Relaxed structures from a DFT study of gaseous SbO2F; name: fluorodioxoantimony

They can include metastable forms and fragments. An ion may have rearranged or come apart. Learned potentials proposed many of the starting structures.

The neutral form of SbO2F (1 F, 2 O and 1 Sb atoms, singlet), relaxed in ωB97X-D3(BJ):
4
pbc="F F F"
Sb 0.097 0.108 -0.124
O -0.502 -0.249 -1.761
O 1.267 1.093 0.786
F -0.862 -0.953 1.1

The cation of SbO2F (1 F, 2 O and 1 Sb atoms, charge +1, doublet), relaxed in ωB97X-D3(BJ):
4
pbc="F F F"
Sb -0.048 0.121 0.121
O 1.614 -0.825 0.108
O -0.792 1.343 1.152
F -0.774 -0.638 -1.38

The anion of SbO2F (1 F, 2 O and 1 Sb atoms, charge -1, doublet), relaxed in ωB97X-D3(BJ):
4
pbc="F F F"
Sb 0.401 -0.304 0.027
O -0.16 -0.458 -1.723
O 1.024 1.318 0.647
F -1.265 -0.557 1.049
